Relaxed structures: amorphous SiO2/HfO2 with an oxide layer of 50% Ba and 50% Be

Each slab has the added oxide between SiO2 below and HfO2 above. Learned potentials melted, quenched and relaxed it. DFT then relaxed only its middle, for up to 12 steps.

A slab (Ba4Be4Hf24O104Si24), relaxed in r2SCAN:
160
Lattice="10.5 0 0 0 10.5 0 0 0 29" pbc="T T F"
O 6.786 10.088 5.419
O 1.712 0.873 5.548
O 9.535 0.22 5.624
O 4.285 0.281 5.612
O 4.627 8.132 5.678
O 4.343 5.45 5.926
O 7.779 2.079 5.979
O 3.583 2.873 5.971
O 2.183 6.984 5.994
Si 5.308 9.598 6.03
Si 8.001 0.454 6.157
Si 3.167 1.306 6.18
O 9.868 6.897 6.303
Si 0.483 0.132 6.359
Si 3.774 6.914 6.39
O 8.024 4.979 6.57
O 0.832 9.074 6.633
Si 4.42 4.039 6.754
Si 0.841 7.464 6.782
Si 7.532 3.424 6.902
O 5.934 3.531 6.961
Si 8.569 6.41 7.193
O 7.524 7.674 7.435
O 5.565 9.463 7.627
O 7.997 10.326 7.686
O 0.487 0.898 7.806
O 3.092 1.121 7.785
O 3.866 6.94 8.035
Si 7.041 9.083 8.188
O 8.294 2.97 8.254
O 3.903 4.361 8.268
O 1.005 6.893 8.306
O 9.058 6.115 8.703
Si 1.804 0.98 8.751
Si 3.947 5.738 9.141
O 9.556 8.633 9.143
Si 8.677 4.308 9.373
Si 10.348 7.326 9.39
O 2.219 10.078 9.527
O 5.451 6.239 9.638
O 6.843 8.739 9.732
O 1.539 2.145 9.811
O 10.148 3.941 9.812
O 7.534 4.656 10.448
Si 5.795 7.635 10.38
O 3.146 5.498 10.506
O 4.486 8.561 10.536
Si 3.204 9.581 10.742
Si 0.553 2.982 10.787
O 0.485 7.004 10.825
Ba 8.574 0.028 10.865
O 3.811 0.441 11.355
O 3.922 3.134 11.493
O 6.681 7.098 11.631
O 10.091 2.091 11.688
O 1.453 3.963 11.689
O 2.339 8.651 11.706
Si 3.027 4.47 11.809
Si 7.535 5.665 11.87
Si 0.79 8.187 11.94
O 10.27 9.358 11.903
O 9.047 5.75 12.221
Si 4.2 1.726 12.267
O 5.747 1.643 12.659
Be 10.007 1.527 13.185
O 6.625 5.165 13.164
O 3.212 5.08 13.26
O 8.79 0.666 13.485
O 0.888 7.54 13.457
O 3.232 1.678 13.588
Ba 0.245 4.929 13.865
O 1.636 10.046 13.98
O 0.661 2.001 14.112
Hf 7.023 1.378 14.212
O 7.945 3.235 14.28
O 6.712 9.755 14.326
Si 1.939 1.071 14.416
Ba 5.071 7.587 14.488
Si 7.387 4.701 14.57
Si 1.13 8.652 14.661
O 8.552 5.756 15.004
O 10.22 8.851 15.428
O 2.411 8.099 15.487
Hf 8.299 9.527 15.505
O 5.687 1.712 15.737
Ba 3.946 3.564 15.715
O 6.326 4.864 15.809
O 8.062 0.912 16.023
O 2.408 1.081 15.961
O 7.158 7.815 16.131
Be 8.128 6.606 16.2
Be 2.908 8.598 16.82
O 1.587 3.103 17.416
O 3.294 5.696 17.414
Hf 6.652 1.475 17.456
O 4.28 8.303 17.462
O 8.191 3.042 17.581
O 8.461 6.172 17.628
O 8.085 9.589 17.63
O 2.041 9.5 17.787
Hf 1.654 1.151 17.855
Hf 6.847 4.606 17.902
O 5.591 3.111 18.021
O 0.782 6.75 18.095
Hf 1.657 4.905 18.216
Hf 6.45 8.327 18.177
O 5.605 10.38 18.265
O 5.873 6.285 18.407
O 10.345 1.117 18.723
Be 1.302 8.208 18.687
Hf 4.03 6.55 19.182
Hf 9.543 6.581 19.238
Hf 3.886 9.713 19.196
Hf 9.203 2.945 19.275
O 10.381 4.613 19.286
Hf 9.114 10.002 19.281
O 2.8 0.986 19.443
O 10.444 8.536 19.381
O 7.916 1.226 19.644
O 7.831 4.536 19.71
O 2.595 8.04 19.675
O 7.919 8.138 19.675
O 2.769 4.932 19.779
O 5.183 8.258 19.797
O 3.842 2.928 21.361
O 9.093 2.924 21.357
O 3.843 6.427 21.359
O 9.092 6.423 21.358
O 3.842 9.925 21.36
O 9.092 9.923 21.358
O 1.314 2.924 21.556
O 6.565 2.924 21.555
O 1.315 6.426 21.554
O 6.563 6.424 21.553
O 1.314 9.926 21.555
O 6.563 9.924 21.553
Hf 2.427 1.175 21.844
Hf 7.677 1.174 21.84
Hf 2.427 4.677 21.844
Hf 7.678 4.674 21.84
Hf 2.428 8.176 21.843
Hf 7.677 8.175 21.84
Hf 5.092 2.924 22.945
Hf 10.34 2.924 22.943
Hf 5.091 6.423 22.944
Hf 10.339 6.423 22.943
Hf 5.091 9.923 22.944
Hf 10.341 9.923 22.944
O 3.793 1.177 23.318
O 9.043 1.177 23.315
O 3.793 4.681 23.319
O 9.043 4.676 23.316
O 3.794 8.177 23.319
O 9.043 8.175 23.315
O 0.985 1.173 23.367
O 6.236 1.174 23.366
O 0.984 4.674 23.366
O 6.236 4.673 23.365
O 0.985 8.175 23.367
O 6.236 8.173 23.363

A slab (Ba4Be4Hf24O104Si24), relaxed in r2SCAN:
160
Lattice="10.5 0 0 0 10.5 0 0 0 28" pbc="T T F"
O 10.209 9.089 5.015
O 7.659 10.104 5.005
O 9.969 1.146 5.103
O 5.818 1.536 5.12
O 5.078 9.391 5.08
O 4.571 6.675 5.196
O 2.568 8.235 5.215
O 1.618 2.688 5.366
Si 9.177 10.267 5.536
Si 6.171 0 5.581
O 4.926 4.071 5.567
O 2.42 5.132 5.607
Si 4.148 8.184 5.67
Si 1.2 8.951 5.729
O 1.77 10.483 5.741
O 7.561 3.459 5.755
Si 0.911 1.338 5.872
Si 6.017 2.934 5.959
Si 4.015 5.354 5.984
Si 1.333 4.062 6.2
O 10.188 4.301 6.207
Si 8.727 3.839 6.844
O 0.701 8.116 7.033
O 6.209 0.022 7.211
O 9.097 10.41 7.176
O 4.386 8.223 7.292
O 0.667 1.459 7.471
O 5.759 2.565 7.53
O 4.184 5.686 7.593
O 1.819 3.884 7.722
O 8.077 5.046 7.705
O 8.884 2.545 7.817
Si 9.695 1.157 8.062
Si 5.887 1.155 8.321
Si 4.749 7.035 8.353
O 1.385 6.248 8.558
O 6.361 6.863 8.563
Si 0.97 7.788 8.568
Si 7.316 5.641 8.989
Si 1.602 4.743 9.07
O 4.588 0.643 9.191
O 10.055 8.046 9.316
O 6.959 1.483 9.52
O 2.07 8.573 9.492
O 9.813 0.812 9.615
O 4.264 7.218 9.822
O 6.293 4.689 9.861
O 8.571 5.969 9.91
O 2.936 4.734 9.988
O 0.357 4.386 10.069
Si 9.229 7.336 10.509
Si 3.152 8.071 10.597
Si 4.282 0.359 10.767
Si 6.899 1.66 11.133
O 7.949 8.065 11.11
Si 9.792 0.674 11.227
O 2.994 1.189 11.24
O 3.952 9.329 11.185
Si 6.032 4.632 11.457
Si 2.992 5.295 11.508
O 5.631 0.738 11.634
Si 0.16 4.993 11.599
O 10.301 6.628 11.583
O 8.335 1.275 11.736
O 2.778 6.93 11.694
O 10.046 9.702 11.746
O 6.478 3.098 11.836
O 0.475 1.611 11.952
O 4.465 4.799 12.023
Be 7.316 7.257 12.203
O 1.67 4.729 12.259
O 6.796 5.768 12.303
Si 1.965 1.068 12.513
O 9.527 4.389 12.55
O 1.683 10.097 13.147
Be 0.156 9.726 13.162
O 7.722 7.578 13.637
O 2.526 1.955 13.725
Hf 8.975 5.841 14.085
O 9.748 9.908 14.396
Ba 5.329 2.18 14.515
Ba 0.15 2.875 14.54
O 0.323 5.519 14.548
Ba 5.069 6.28 14.864
O 8.22 4.31 15.048
Hf 8.147 8.991 15.033
O 6.529 10.319 15.221
O 2.596 7.016 15.282
Be 1.381 6.108 15.403
O 3.895 4.018 15.63
Ba 2.512 0.12 15.748
O 9.048 7.189 15.703
O 6.513 7.904 16.209
O 6.612 2.442 16.782
O 4.135 8.794 16.932
O 1.796 2.341 16.965
Hf 8.013 3.8 17.007
O 6.659 5.45 16.986
O 1.396 5.587 16.954
O 1.188 8.884 16.964
Hf 5.921 9.715 17.026
O 9.619 2.655 17.235
Hf 2.89 4.048 17.246
Hf 2.704 7.525 17.203
O 8.139 9.35 17.22
O 4.654 0.851 17.252
Hf 7.997 7.102 17.479
O 3.915 5.977 17.768
O 9.063 5.296 17.919
Be 8.248 10.489 18.252
Hf 0.525 2.011 18.528
Hf 5.641 2.05 18.492
O 4.321 3.588 18.586
O 9.634 0.381 18.652
Hf 5.585 5.404 18.67
Hf 0.287 5.784 18.686
O 9.621 7.556 18.708
Hf 0.298 9.215 18.671
O 6.861 0.351 18.839
O 6.919 3.76 19.042
O 1.621 0.323 19.069
O 1.326 3.908 19.058
O 6.709 7.115 19.064
O 1.666 7.353 19.075
O 0.391 2.06 20.735
O 5.642 2.062 20.739
O 0.396 5.563 20.738
O 5.645 5.56 20.738
O 0.394 9.064 20.738
O 5.644 9.063 20.739
O 2.919 2.062 20.937
O 8.17 2.061 20.934
O 2.923 5.56 20.936
O 8.172 5.561 20.933
O 2.922 9.062 20.936
O 8.171 9.061 20.942
Hf 1.809 0.31 21.221
Hf 7.059 0.311 21.224
Hf 1.809 3.811 21.222
Hf 7.058 3.811 21.221
Hf 1.811 7.311 21.221
Hf 7.06 7.31 21.223
Hf 4.394 2.061 22.326
Hf 9.646 2.06 22.322
Hf 4.397 5.559 22.325
Hf 9.645 5.56 22.323
Hf 4.396 9.061 22.325
Hf 9.649 9.06 22.326
O 0.444 0.312 22.695
O 3.251 0.311 22.748
O 5.692 0.312 22.697
O 0.441 3.81 22.693
O 5.692 3.81 22.695
O 8.501 3.811 22.746
O 0.443 7.312 22.694
O 3.252 7.312 22.747
O 5.693 7.309 22.696
O 8.502 7.308 22.749
O 8.503 0.313 22.75
O 3.25 3.811 22.75

A slab (Ba4Be4Hf24O104Si24), relaxed in r2SCAN:
160
Lattice="10.5 0 0 0 10.5 0 0 0 29" pbc="T T F"
O 7.376 3.233 5.141
O 6.539 0.26 5.55
Si 7.037 1.801 5.927
O 9.09 5.178 6.042
O 6.461 5.6 6.096
Si 7.638 4.477 6.182
O 8.537 1.467 6.454
O 10.352 9.984 6.511
O 4.227 7.091 6.555
O 6.605 8.215 6.614
O 0.634 2.072 6.735
O 5.668 2.308 6.666
O 10.481 7.232 6.77
Si 6.073 9.755 6.766
Si 5.798 6.813 6.925
O 4.453 9.65 6.903
Si 9.944 0.983 7.041
O 2.06 8.692 7.036
O 3.15 3.108 7.132
O 0.946 4.693 7.143
Si 10.15 5.696 7.167
Si 0.469 8.68 7.287
Si 3.575 8.362 7.373
Si 1.544 3.213 7.472
O 7.687 3.846 7.68
Si 4.573 2.698 7.792
O 6.627 10.364 8.182
O 5.784 6.479 8.532
O 9.738 0.863 8.642
O 4.537 1.378 8.748
O 5.279 3.87 8.707
O 9.519 5.755 8.66
O 0.088 8.867 8.869
O 3.736 7.984 8.962
O 1.504 2.949 9.06
Si 6.876 3.673 9.065
Si 5.978 0.838 9.314
O 1.665 0.399 9.504
Si 0.134 10.329 9.539
O 6.974 2.115 9.56
Si 4.878 7.111 9.694
O 7.584 4.695 10.123
Si 1.797 1.866 10.233
Si 9.021 5.567 10.227
O 5.879 8.034 10.507
O 5.658 0.14 10.721
O 4.045 6.13 10.667
O 8.764 7.071 10.923
O 3.175 2.044 10.995
O 10.302 9.942 11.062
O 10.071 4.898 11.195
O 0.646 1.773 11.418
Si 6.109 9.31 11.469
O 7.696 9.357 11.736
Ba 1.317 7.611 11.889
O 4.557 3.891 12.025
Si 4.079 5.403 12.122
Si 8.435 7.995 12.23
Si 0.416 0.366 12.312
Si 3.608 2.6 12.468
O 2.6 5.498 12.786
O 5.328 8.905 12.826
O 1.669 10.085 12.937
Ba 9.518 3.301 13.096
O 5.014 6.252 13.112
O 7.372 7.244 13.232
O 9.662 8.34 13.217
O 9.724 0.639 13.335
O 2.267 3.134 13.251
O 4.426 1.614 13.377
Si 5.817 7.556 13.608
Be 9.605 9.752 14.219
Si 2.423 4.531 14.262
O 0.812 4.497 14.728
Be 1.911 9.782 14.651
O 3.837 3.877 14.994
O 2.625 8.377 15.047
O 2.738 5.901 15.22
O 5.544 7.668 15.174
O 0.395 9.69 15.174
O 6.566 5.176 15.28
O 5.331 10.446 15.306
Hf 4.324 1.814 15.443
O 8.469 9.926 15.367
O 2.811 0.292 15.574
Be 1.95 7.14 15.727
O 0.28 2.265 15.808
O 9.036 4.087 15.784
Hf 4.727 5.691 15.849
Ba 8.781 7.044 15.853
O 6.349 2.201 16.064
Si 0.116 3.867 16.106
Hf 4.171 9.037 16.254
Hf 6.982 0.281 16.387
Hf 10.286 0.532 16.477
O 0.8 6.982 16.718
Hf 7.159 4.029 16.816
Be 2.712 0.631 17.201
O 4.167 7.115 17.226
O 3.534 1.957 17.267
O 0.755 4.385 17.483
O 8.63 0.834 17.617
O 5.301 4.81 17.55
O 6.014 9.67 17.652
O 1.187 0.56 17.843
O 8.134 5.552 17.763
O 3.397 9.808 17.929
Hf 1.106 6.289 18.605
O 7.376 3.126 18.673
Hf 4.832 6.215 19.084
O 1.111 8.155 19.145
Hf 8.416 1.541 19.536
Ba 1.879 2.982 19.451
O 2.895 5.722 19.546
Hf 4.932 9.973 19.461
Hf 8.398 4.737 19.576
O 5.001 8.076 19.553
Hf 1.363 9.961 19.606
O 9.642 3.075 19.729
O 10.133 5.819 19.883
O 10.133 0.42 20.043
O 6.581 0.615 20.02
O 6.564 5.674 20.047
O 3.1 0.439 20.107
O 1.334 4.428 21.713
O 4.828 4.429 21.712
O 8.331 4.434 21.707
O 1.329 9.68 21.71
O 4.837 9.681 21.708
O 8.328 9.682 21.71
O 1.33 1.704 21.91
O 4.834 1.705 21.904
O 8.332 1.709 21.895
O 1.334 6.954 21.905
O 4.831 6.956 21.902
O 8.331 6.957 21.903
Hf 3.081 0.592 22.193
Hf 6.584 0.589 22.192
Hf 10.079 0.592 22.194
Hf 3.082 5.839 22.198
Hf 6.58 5.841 22.193
Hf 10.081 5.843 22.193
Hf 1.331 3.177 23.297
Hf 4.833 3.174 23.295
Hf 8.331 3.176 23.289
Hf 1.332 8.426 23.293
Hf 4.833 8.426 23.293
Hf 8.33 8.426 23.294
O 3.083 2.026 23.721
O 6.586 2.025 23.718
O 10.076 2.028 23.72
O 3.081 4.467 23.672
O 6.58 4.466 23.663
O 10.08 4.469 23.665
O 3.083 7.278 23.721
O 6.58 7.275 23.72
O 10.081 7.277 23.719
O 3.082 9.719 23.662
O 6.581 9.718 23.668
O 10.076 9.719 23.666

A slab (Ba4Be4Hf24O104Si24), relaxed in r2SCAN:
160
Lattice="10.5 0 0 0 10.5 0 0 0 29" pbc="T T F"
O 6.931 1.698 5.371
O 6.355 4.455 5.601
O 7.755 9.486 5.596
O 8.863 3.273 5.72
O 6.727 7.056 5.87
Si 7.271 3.165 6.015
O 9.401 7.14 5.958
Si 6.895 0.259 6.173
O 0.881 2.665 6.208
O 5.298 10.439 6.175
O 4.234 6.1 6.285
Si 8.002 7.991 6.257
Si 5.842 5.8 6.416
O 1.516 6.285 6.424
O 3.029 1.208 6.793
O 3.01 3.944 6.816
Si 10.006 3.238 6.857
Si 2.876 5.554 7.009
Si 10.464 6.344 6.964
Si 2.219 2.569 7.127
O 10.113 4.796 7.303
Si 4.367 0.51 7.379
O 7.133 3.147 7.628
O 7.339 0.576 7.732
O 8.03 8.326 7.842
O 6.109 5.636 8.003
O 9.803 2.257 8.176
O 5.075 1.674 8.281
O 4.183 9.731 8.341
O 10.271 7.116 8.388
Si 6.678 1.872 8.498
O 2.779 5.827 8.609
O 1.797 2.549 8.707
Si 8.895 7.682 9.047
Si 0.351 2.199 9.389
Si 6.432 6.337 9.45
O 8.029 6.429 9.54
O 5.707 7.808 9.502
Si 4.537 8.93 9.679
O 0.578 0.726 10.046
O 6.86 1.64 10.086
Si 2.779 6.515 10.06
O 3.232 8.073 10.086
O 9.31 8.498 10.381
O 10.216 3.17 10.519
O 4.894 10.185 10.672
O 6.145 5.526 10.821
O 1.368 6.373 10.774
O 3.701 5.599 11.007
Si 6.292 0.455 11.103
O 7.292 9.722 11.141
Si 0.54 0.399 11.627
Si 8.652 9.14 11.73
Si 4.991 5.583 11.962
Si 10.375 3.24 12.149
O 9.615 10.394 12.125
O 1.743 9.982 12.15
Si 1.209 5.943 12.334
O 0.711 1.824 12.43
O 1.022 4.327 12.419
O 5.995 1.132 12.495
Ba 3.494 1.882 12.584
O 4.91 4.157 12.748
O 10.395 6.777 12.663
O 5.108 6.81 13.008
O 9.146 3.301 13.139
O 8.398 8.433 13.16
O 2.397 6.149 13.425
O 3.481 8.815 13.556
Si 2.107 9.648 13.773
Be 6.481 1.188 13.98
Si 4.737 7.959 14.136
Si 5.51 3.884 14.29
Be 8.403 4.194 14.278
O 6.926 4.524 14.345
Hf 9.779 7.406 14.38
O 7.608 0.35 14.546
O 2.374 0.562 14.465
O 5.996 8.795 14.546
O 0.8 8.936 14.463
O 5.473 2.284 14.598
Be 7.446 9.302 14.556
O 9.207 5.5 14.718
Ba 10.03 1.047 14.927
O 4.34 4.507 15.246
Hf 2.686 5.695 15.341
O 0.787 6.524 15.646
O 4.116 7.35 15.564
O 1.552 4.052 15.73
O 8.445 8.379 15.77
O 8.794 3.297 15.91
Hf 10.273 4.763 16.25
Ba 3.947 2.479 16.888
Ba 0.95 8.264 17.399
O 2.928 6.307 17.486
O 9.387 6.28 17.531
O 9.538 1.075 17.571
O 6.453 1.608 17.637
O 6.234 6.468 17.574
Hf 7.858 7.789 17.598
O 1.889 1.245 17.702
Hf 8.253 2.563 17.699
Hf 4.525 7.682 17.666
O 6.175 9.043 18.141
O 3.382 9.238 18.115
O 10.125 3.719 18.154
Be 1.146 2.481 18.496
O 8.94 9.031 18.621
O 2.083 3.671 18.653
O 7.738 4.104 18.998
O 4.624 4.251 18.987
Hf 6.211 0.344 19.107
Hf 2.537 0.198 19.227
Hf 9.805 0.144 19.33
Hf 2.819 5.28 19.251
Hf 6.176 5.349 19.282
Hf 9.56 5.336 19.305
O 0.963 9.53 19.535
O 4.433 1.084 19.635
O 0.893 6.257 19.642
O 4.489 6.816 19.644
O 7.966 1.244 19.737
O 7.942 6.645 19.724
O 0.809 1.624 19.822
O 2.675 0.232 21.396
O 6.178 0.232 21.395
O 9.673 0.226 21.393
O 2.669 5.481 21.393
O 6.176 5.483 21.391
O 9.678 5.476 21.391
O 2.676 2.757 21.584
O 6.175 2.758 21.582
O 9.675 2.752 21.587
O 2.675 8.007 21.585
O 6.175 8.009 21.582
O 9.677 8.003 21.584
Hf 0.925 1.638 21.876
Hf 4.425 1.641 21.877
Hf 7.924 1.639 21.878
Hf 0.925 6.887 21.877
Hf 4.424 6.892 21.874
Hf 7.924 6.89 21.872
Hf 2.675 4.224 22.975
Hf 6.175 4.226 22.973
Hf 9.675 4.224 22.976
Hf 2.675 9.474 22.977
Hf 6.176 9.475 22.976
Hf 9.675 9.472 22.976
O 0.923 0.264 23.348
O 4.425 0.266 23.347
O 4.423 5.516 23.343
O 7.924 5.517 23.343
O 7.926 0.266 23.352
O 0.926 3.073 23.402
O 4.426 3.075 23.402
O 7.922 3.076 23.402
O 0.922 5.514 23.352
O 0.926 8.323 23.404
O 4.426 8.324 23.403
O 7.924 8.324 23.399

A slab (Ba4Be4Hf24O104Si24), relaxed in r2SCAN:
160
Lattice="10.5 0 0 0 10.5 0 0 0 29" pbc="T T F"
O 0.493 5.216 5.436
O 2.573 7.153 5.624
O 10.473 7.84 5.879
O 10.097 2.412 6.04
Si 1.056 6.641 6.062
O 5.292 7.533 6.144
O 3.752 9.564 6.176
O 7.954 8.522 6.289
Si 0.107 3.94 6.428
O 7.368 5.939 6.504
Si 3.743 7.962 6.476
O 5.491 1.182 6.643
Si 6.806 7.455 6.76
Si 9.496 8.738 6.832
O 10.063 10.273 6.766
O 2.925 1.389 6.915
Si 4.159 0.345 7.068
Si 9.605 1.288 7.148
O 1.523 3.655 7.132
O 8.011 1.134 7.176
O 6.892 3.44 7.296
O 9.396 4.462 7.366
Si 7.82 4.749 7.529
Si 6.64 1.864 7.574
O 1.114 6.364 7.654
Si 2.595 2.684 7.806
O 3.295 7.754 8.041
O 3.906 3.559 8.125
O 6.683 7.696 8.371
O 9.544 8.254 8.393
O 10.08 1.79 8.642
O 5.128 5.672 8.593
O 4.412 10.347 8.605
Si 2.109 6.927 8.786
O 7.615 5.301 9.048
O 6.284 1.548 9.139
O 2.072 2.208 9.242
Si 4.027 4.717 9.246
Si 6.416 6.373 9.256
O 2.733 5.679 9.562
O 1.346 7.983 9.724
Si 5.339 0.41 9.81
Si 10.204 8.05 9.838
Si 0.621 1.917 9.881
O 9.818 6.685 10.583
O 5.979 9.722 10.625
O 4.266 4.137 10.743
O 0.927 0.622 10.761
O 4.391 1.254 10.822
O 6.106 6.585 10.831
O 9.745 9.248 10.818
O 0.006 2.982 10.925
Ba 4.022 8.123 11.659
Si 0.246 10.129 11.82
O 1.861 4.423 11.958
Si 3.441 4.121 12.15
Si 0.381 3.84 12.245
Si 9.488 6.495 12.178
O 1.51 9.159 12.234
Si 4.677 1.498 12.378
O 9.719 4.929 12.413
Be 6.664 6.367 12.358
O 8.044 7.016 12.511
Ba 7.536 9.662 12.537
O 6.193 2.093 12.686
O 3.562 2.607 12.81
O 9.859 0.097 13.03
O 4.479 0.086 13.145
O 10.456 7.327 13.184
O 6.531 4.759 13.327
O 3.97 5.089 13.278
O 5.722 7.152 13.505
Si 1.248 8.21 13.554
O 0.401 3.142 13.721
Si 6.754 3.229 13.795
O 2.555 7.355 13.914
Be 5.254 5.612 13.996
O 8.303 2.828 14.145
Be 4.028 10.321 14.56
Si 9.717 3.209 14.893
O 1.227 9.152 14.852
O 5.884 2.837 15.125
O 6.642 9.821 15.139
Be 2.611 8.23 15.287
O 4.068 8.979 15.338
Ba 3.097 3.503 15.419
Hf 5.955 7.834 15.436
O 3.903 0.916 15.632
O 9.634 4.682 15.588
O 5.151 5.765 15.616
O 7.876 7.286 15.893
Hf 6.033 1.007 16.031
O 10.208 2.135 15.994
Ba 9.606 9.942 16.027
O 2.36 8.191 16.835
Hf 8.897 5.981 16.893
O 7.601 1.149 17.166
Hf 3.262 10.082 17.226
O 5.607 7.541 17.412
O 1.648 0.643 17.463
O 1.53 3.972 17.496
O 7.3 4.675 17.496
Hf 5.379 5.36 17.616
O 10.293 7.412 17.591
O 5.213 0.35 17.778
Hf 0.547 2.327 17.929
O 4.172 3.854 17.959
Hf 1.833 7.554 18.617
O 9.353 2.987 18.714
O 3.551 6.271 18.688
O 8.515 9.672 18.753
Hf 6.968 0.547 18.959
O 8.73 6.074 19.034
O 3.367 8.981 18.989
Hf 2.563 4.317 19.201
Hf 4.974 7.8 19.285
Hf 9.385 8.038 19.343
Hf 7.989 4.13 19.392
O 6.034 5.925 19.608
O 0.695 8.909 19.585
O 6.737 2.47 19.661
O 1.535 2.604 19.669
O 1.227 5.848 19.653
O 6.148 9.334 19.736
O 4.753 0.666 21.314
O 10.004 0.663 21.31
O 4.753 4.169 21.316
O 10.005 4.164 21.306
O 4.753 7.665 21.317
O 10.002 7.663 21.307
O 2.033 0.662 21.514
O 7.283 0.662 21.5
O 2.035 4.161 21.51
O 7.284 4.162 21.502
O 2.034 7.664 21.512
O 7.28 7.66 21.508
Hf 0.921 2.412 21.796
Hf 6.168 2.411 21.792
Hf 0.921 5.912 21.792
Hf 6.166 5.91 21.799
Hf 0.92 9.411 21.795
Hf 6.168 9.412 21.794
Hf 3.507 0.662 22.902
Hf 8.754 0.66 22.892
Hf 3.506 4.162 22.903
Hf 8.756 4.159 22.891
Hf 3.506 7.662 22.904
Hf 8.757 7.658 22.893
O 2.361 2.412 23.327
O 4.803 2.415 23.268
O 7.61 2.409 23.315
O 10.052 2.414 23.266
O 2.36 5.913 23.323
O 4.803 5.913 23.278
O 7.611 5.908 23.321
O 10.052 5.909 23.263
O 2.362 9.413 23.326
O 4.805 9.415 23.273
O 7.612 9.413 23.316
O 10.053 9.408 23.266

A slab (Ba4Be4Hf24O104Si24), relaxed in r2SCAN:
160
Lattice="10.5 0 0 0 10.5 0 0 0 29" pbc="T T F"
O 1.396 0.926 5.45
O 4.021 1.155 5.492
O 2.792 8.955 5.497
O 6.609 2.054 5.646
O 0.823 3.657 5.756
Si 2.76 0.124 5.91
O 9.337 1.757 5.898
O 4.261 6.503 5.947
O 4.731 3.863 6.021
Si 0.438 2.083 6.14
Si 5.057 2.26 6.178
O 1.676 6.366 6.345
Si 2.963 7.455 6.328
O 9.622 5.495 6.557
Si 7.914 2.068 6.651
Si 0.707 5.04 6.694
Si 5.08 5.308 6.745
O 6.716 5.609 6.758
Si 8.201 5.135 7.327
O 8.079 3.522 7.355
O 2.84 0.066 7.53
O 0.707 1.94 7.722
O 7.493 1.018 7.841
O 5.08 1.998 7.791
O 3.342 8.028 7.805
O 5.368 9.921 8.104
O 1.086 4.467 8.206
O 4.499 5.243 8.275
Si 3.788 9.513 8.298
Si 6.01 0.874 8.52
O 8.447 5.785 8.784
Si 0.792 3.009 8.925
O 9.872 2.895 9.717
Si 4.051 5.693 9.776
O 2.836 6.753 9.904
O 3.513 9.35 9.87
O 1.91 2.426 9.96
O 8.94 8.162 10.015
O 6.036 1.251 10.092
Si 8.942 6.528 10.148
O 9.723 0.22 10.155
O 0.963 8.69 10.161
O 5.472 6.272 10.298
Si 2.475 8.224 10.47
Si 10.018 9.209 10.736
Si 9.564 1.705 10.805
O 3.617 4.534 10.84
O 10.32 6.108 10.911
O 6.356 3.818 11.092
O 7.825 6.133 11.225
Si 6.543 2.208 11.355
Si 6.383 5.43 11.368
Si 1.811 1.808 11.467
O 8.132 1.914 11.457
O 2.258 0.299 11.732
O 0.239 1.898 11.933
O 2.765 8.225 12.055
O 9.798 9.225 12.319
Si 3.018 4.324 12.352
O 2.682 2.719 12.469
O 1.592 5.088 12.533
Si 0.16 5.893 12.519
Ba 6.576 8.69 12.461
O 5.843 1.63 12.67
O 5.931 6.059 12.753
Si 2.7 9.658 12.858
O 9.553 4.904 13.158
O 4.224 9.983 13.242
O 0.353 7.155 13.481
Be 4.809 0.862 13.575
O 3.931 4.701 13.588
Be 0.109 8.75 13.666
O 7.374 3.636 13.952
O 1.565 9.558 13.986
Si 8.541 4.684 14.43
O 6.984 10.194 14.461
Hf 5.672 5.34 14.623
O 8.787 1.335 14.849
Be 8.488 10.356 14.761
Ba 0.748 1.758 14.856
O 7.65 5.964 14.902
O 4.741 1.429 14.962
Hf 6.859 1.907 14.975
O 9.658 9.274 15.058
Ba 2.191 6.023 15.251
O 4.733 6.816 15.404
O 9.453 4.023 15.598
Be 4.119 2.642 15.779
O 2.652 3.344 15.786
O 5.539 3.622 15.761
Ba 5.885 8.873 16.471
Si 9.832 9.262 16.713
O 7.03 1.803 17.022
O 0.343 7.996 17.116
O 8.367 9.725 17.239
O 0.488 10.422 17.206
O 3.767 10.038 17.398
O 4.149 2.29 17.461
O 0.605 2.531 17.476
O 0.699 5.098 17.45
Hf 9.511 3.814 17.615
O 7.583 4.675 17.628
O 4.104 4.849 17.582
Hf 2.404 3.515 17.832
Hf 5.86 3.485 17.841
Hf 2.097 9.135 17.761
O 5.862 7.175 18.536
O 2.49 7.312 18.483
Hf 7.617 0.677 18.84
O 9.079 2.173 18.833
Hf 0.448 6.384 18.944
O 9.154 7.268 18.903
Hf 4.224 0.893 18.96
Hf 0.385 1.112 19.016
Hf 4.157 6.157 19.015
Hf 7.536 6.169 19.021
O 2.356 1.971 19.188
O 5.911 2.069 19.276
O 5.881 10.074 19.325
O 9.494 4.847 19.423
O 5.805 4.811 19.511
O 2.341 4.888 19.48
O 2.076 9.986 19.461
O 9.384 10.259 19.526
O 0.577 0.768 21.093
O 4.087 0.768 21.095
O 7.577 0.769 21.096
O 0.582 6.02 21.093
O 4.085 6.017 21.094
O 7.579 6.019 21.094
O 0.582 3.488 21.282
O 4.083 3.487 21.284
O 7.586 3.489 21.286
O 0.577 8.74 21.296
O 4.081 8.739 21.293
O 7.575 8.738 21.295
Hf 2.333 4.603 21.571
Hf 5.834 4.605 21.571
Hf 9.333 4.603 21.572
Hf 2.329 9.851 21.577
Hf 5.829 9.855 21.582
Hf 9.326 9.852 21.579
Hf 0.579 2.016 22.676
Hf 4.081 2.016 22.678
Hf 7.581 2.017 22.68
Hf 0.578 7.262 22.682
Hf 4.08 7.263 22.682
Hf 7.576 7.263 22.683
O 2.329 0.717 23.049
O 2.329 5.963 23.049
O 5.83 0.72 23.058
O 9.327 0.717 23.052
O 2.33 3.159 23.096
O 5.832 3.163 23.097
O 9.334 3.161 23.102
O 5.83 5.965 23.053
O 9.33 5.965 23.051
O 2.329 8.406 23.105
O 5.826 8.41 23.111
O 9.325 8.407 23.107
